Relaxed point defects in TbCuGa2 (Cmcm)

Each is one defect in a periodic cell, named by the atoms that it adds and removes. Nearby atoms may have rearranged, and its site needn't be the most stable one. Unless it was free, the lattice is the bulk crystal's, which may come from another functional.

One interstitial H atom (Cu4Ga8HTb4), relaxed in r2SCAN with the lattice free:
17
Lattice="2.148 5.0419 -0.025 0.0087 0.0607 -13.1043 -4.2977 0.0972 -19.6534" pbc="T T T"
Tb -2.205 4.235 -27.795
Cu -2.17 3.059 -24.485
Ga -2.203 1.318 -22.488
Tb -2.206 4.22 -21.324
Ga -2.25 1.368 -19.936
Ga -0.166 3.795 -19.281
Cu -2.221 3.023 -17.891
Ga -0.073 3.825 -16.694
Ga -2.227 1.292 -15.952
Cu -0.069 2.082 -14.707
Ga -2.214 1.272 -13.399
Ga 0.046 3.737 -12.729
Tb -0.066 0.9 -11.401
Ga -0.044 3.787 -10.151
Cu -0.072 2.046 -8.106
H 1.758 4.174 -6.026
Tb -0.057 0.903 -4.845
